Relaxed surfaces of Rb3AsSeTeS2 (Pnma)

Miller indices refer to the conventional cell with roughly a = 9.9 Å, b = 11.4 Å, c = 10.6 Å. A slab's termination, or an adsorbate's site, needn't be the most stable one. Unless it was free, the lattice is the bulk crystal's, which may come from another functional.

A (011) slab (8 As, 24 Rb, 16 S, 8 Se and 8 Te atoms), relaxed in r2SCAN with the first 24 atoms held:
64
Lattice="9.876 0 0 0 15.4792 0 0 0 30.2059" pbc="T T F"
Rb 0.801 6.037 12.451
Rb 4.137 13.776 12.451
As 2.198 1.938 12.98
As 2.74 9.678 12.98
Rb 5.739 6.714 13.195
Rb 9.075 14.453 13.195
Rb 6.08 2.539 13.64
Rb 8.734 10.278 13.64
Te 9.836 2.802 13.929
Te 4.978 10.541 13.929
S 3.306 0.929 14.551
S 1.632 8.669 14.551
S 8.244 6.81 15.655
S 6.57 14.55 15.655
Te 4.898 4.938 16.277
Te 0.04 12.678 16.277
Rb 1.142 5.201 16.566
Rb 3.796 12.941 16.566
Rb 0.801 1.026 17.011
Rb 4.137 8.766 17.011
As 7.136 5.802 17.226
As 7.678 13.541 17.226
Rb 5.739 1.703 17.755
Rb 9.075 9.443 17.755
S 6.404 7.329 8.134
S 8.41 15.068 8.134
Te 0.031 5.705 8.618
Te 4.907 13.445 8.618
Rb 3.769 5.697 9.204
Rb 1.169 13.437 9.204
Rb 4.425 1.631 9.389
Rb 0.513 9.371 9.389
As 7.634 6.4 9.616
As 7.18 14.139 9.616
Rb 9.012 2.398 9.95
Rb 5.802 10.138 9.95
S 6.606 4.7 10.545
S 8.208 12.44 10.545
Se 1.732 0.465 11.229
Se 3.206 8.205 11.229
Se 6.702 0.233 11.303
Se 8.112 7.973 11.303
S 3.335 3.586 12.116
S 1.603 11.326 12.116
S 8.273 4.154 18.089
S 6.541 11.893 18.089
Se 1.764 7.507 18.903
Se 3.174 15.246 18.903
Se 6.67 7.275 18.976
Se 8.144 15.014 18.976
S 1.668 3.04 19.661
S 3.27 10.779 19.661
Rb 4.074 5.342 20.256
Rb 0.864 13.081 20.256
As 2.696 1.34 20.59
As 2.242 9.079 20.59
Rb 9.363 6.108 20.817
Rb 5.451 13.848 20.817
Rb 8.707 2.043 21.001
Rb 6.107 9.782 21.001
Te 4.969 2.034 21.588
Te 9.845 9.774 21.588
S 1.466 0.411 22.072
S 3.472 8.151 22.072

A (011) slab (8 As, 24 Rb, 16 S, 8 Se and 8 Te atoms), relaxed in r2SCAN with the first 32 atoms held:
64
Lattice="9.876 0 0 0 15.4792 0 0 0 31.2218" pbc="T T F"
S 8.244 6.81 12.311
S 6.57 14.55 12.311
Te 4.898 4.938 12.932
Te 0.04 12.678 12.932
Rb 1.142 5.201 13.221
Rb 3.796 12.941 13.221
Rb 0.801 1.026 13.666
Rb 4.137 8.766 13.666
As 7.136 5.802 13.881
As 7.678 13.541 13.881
Rb 5.739 1.703 14.41
Rb 9.075 9.443 14.41
S 8.244 4.143 14.738
S 6.57 11.883 14.738
Se 6.635 7.335 15.566
Se 8.179 15.075 15.566
Se 1.697 7.416 15.655
Se 3.241 15.156 15.655
S 1.632 2.869 16.484
S 3.306 10.608 16.484
Rb 4.137 5.309 16.812
Rb 0.801 13.048 16.812
As 2.74 1.21 17.341
As 2.198 8.95 17.341
Rb 9.075 5.986 17.556
Rb 5.739 13.725 17.556
Rb 8.734 1.811 18.001
Rb 6.08 9.551 18.001
Te 4.978 2.074 18.29
Te 9.836 9.814 18.29
S 1.632 0.202 18.911
S 3.306 7.941 18.911
Se 1.933 0.77 7.68
Se 3.005 8.509 7.68
Rb 1.072 5.883 8.807
Rb 3.866 13.623 8.807
S 3.503 3.706 9.325
S 1.435 11.446 9.325
As 2.261 1.949 9.619
As 2.677 9.688 9.619
Rb 5.077 6.811 9.884
Rb 9.737 14.551 9.884
Rb 6.087 2.189 10.611
Te 9.856 2.798 10.559
Rb 8.727 9.928 10.611
Te 4.958 10.537 10.559
S 3.168 0.624 11.124
S 1.77 8.363 11.124
S 6.708 6.388 20.098
S 8.106 14.128 20.098
Rb 3.789 4.823 20.61
Rb 1.149 12.563 20.61
Te 0.02 4.214 20.663
Te 4.918 11.954 20.663
Rb 4.799 0.201 21.338
Rb 0.139 7.941 21.338
As 7.615 5.063 21.603
As 7.199 12.803 21.603
S 6.373 3.306 21.897
S 8.441 11.045 21.897
Rb 8.804 1.129 22.414
Rb 6.01 8.868 22.414
Se 7.943 6.242 23.541
Se 6.871 13.982 23.541

A (010) slab (4 As, 12 Rb, 8 S, 4 Se and 4 Te atoms), relaxed in r2SCAN:
32
Lattice="9.876 0 0 0 10.4182 0 0 0 26.2983" pbc="T T F"
Rb 4.306 7.28 8.105
Rb 9.244 8.347 8.105
S 3.543 0.053 8.63
S 8.481 5.156 8.63
Te 0.083 0.918 10.138
Te 5.021 4.292 10.138
As 7.242 5.595 10.326
Se 1.797 7.735 10.302
Se 6.735 7.893 10.302
As 2.304 10.032 10.326
Rb 6.119 0.789 10.583
Rb 1.181 4.42 10.583
S 3.256 0.094 12.225
S 8.194 5.115 12.225
Rb 4.289 7.201 12.632
Rb 9.227 8.426 12.632
Rb 0.649 1.992 13.666
Rb 5.587 3.217 13.666
S 1.682 5.303 14.074
S 6.62 10.324 14.074
Rb 8.695 5.998 15.715
Rb 3.757 9.629 15.715
As 7.572 0.386 15.972
Se 3.141 2.526 15.996
Se 8.079 2.684 15.996
As 2.634 4.823 15.972
Te 4.855 6.127 16.16
Te 9.793 9.501 16.16
S 1.395 5.262 17.668
S 6.333 10.366 17.668
Rb 0.632 2.071 18.193
Rb 5.57 3.138 18.193

A (001) slab (4 As, 12 Rb, 8 S, 4 Se and 4 Te atoms), relaxed in r2SCAN:
32
Lattice="9.876 0 0 0 11.4485 0 0 0 26.198" pbc="T T F"
Se 1.659 2.862 7.874
Rb 9.349 0.403 8.658
Rb 9.349 5.322 8.658
Te 0.28 8.586 9.696
Rb 3.976 8.586 9.807
As 2.027 2.862 10.159
S 6.734 6.798 10.228
S 6.734 10.375 10.228
S 3.062 1.049 10.755
S 3.062 4.675 10.755
As 7.821 8.586 10.799
Rb 5.761 2.862 11.082
Te 9.596 2.862 11.431
Rb 0.74 6.195 12.728
Rb 0.74 10.978 12.728
Se 3.18 8.586 13.093
Se 8.118 8.586 13.105
Rb 5.678 6.195 13.47
Rb 5.678 10.978 13.47
Te 4.658 2.862 14.767
Rb 0.823 2.862 15.116
S 8 1.049 15.443
S 8 4.675 15.443
As 2.883 8.586 15.399
As 6.965 2.862 16.039
S 1.796 6.798 15.97
S 1.796 10.375 15.97
Rb 8.914 8.586 16.391
Te 5.218 8.586 16.502
Rb 4.411 0.403 17.54
Rb 4.411 5.322 17.54
Se 6.597 2.862 18.324

A (111) slab (8 As, 24 Rb, 16 S, 8 Se and 8 Te atoms), relaxed in r2SCAN with the first 22 atoms held:
64
Lattice="14.3553 0 0 6.7944 13.507 0 0 0 27.148" pbc="T T F"
Te 6.028 6.585 11.487
Se 7.09 13.302 11.545
S 11.54 1.712 11.882
S 4.677 1.553 12.135
Rb 5.82 10.176 12.135
Rb 16.129 12.772 12.392
Rb 7.769 3.173 12.533
Se 9.808 5.954 12.495
Rb 11.896 8.669 12.562
Te 14.683 5.842 12.673
Rb 9.861 12.314 13.123
Rb 3.728 4.996 14.025
Te 13.261 11.468 14.475
Rb 13.381 0.631 14.615
Rb 16.048 8.641 14.586
Se 18.136 11.356 14.653
Rb 11.815 4.538 14.756
S 2.117 2.25 15.013
Rb 7.769 7.134 15.013
S 9.61 2.092 15.266
Se 6.498 4.008 15.603
Te 7.561 10.725 15.661
Te 13.229 1.623 8.346
Rb 10.68 9.067 8.429
Se 3.905 1.734 8.496
Rb 8.46 12.784 8.575
Rb 6.172 4.257 8.661
S 8.915 6.347 8.932
Rb 18.589 8.722 9.031
Rb 14.582 11.027 9.186
S 16.758 6.068 9.442
Se 13.476 7.742 9.365
Te 7.622 1.029 9.624
Rb 11.803 4.583 9.987
S 18.319 12.062 10.088
As 5.128 0.691 10.175
S 11.441 12.039 10.154
As 12.624 0.407 10.502
As 15.387 7.23 10.614
Rb 1.685 2.945 10.814
As 8.492 7.07 10.934
S 8.858 9.218 11.047
S 16.303 9.11 11.263
S 11.641 8.2 15.885
S 4.731 8.093 16.101
As 19.452 10.24 16.214
Rb 5.11 0.859 16.334
As 12.557 10.081 16.534
As 8.525 3.397 16.646
As 1.666 3.112 16.973
S 16.503 5.271 16.994
S 9.625 5.248 17.06
Rb 16.141 12.728 17.161
Te 13.527 2.774 17.524
S 11.186 11.242 17.706
Se 14.468 9.569 17.783
Rb 13.362 6.284 17.962
Rb 9.355 8.589 18.117
S 19.029 10.964 18.216
Rb 7.417 13.053 18.487
Rb 5.129 4.526 18.573
Se 2.889 2.069 18.652
Rb 17.264 8.243 18.719
Te 7.92 2.181 18.802
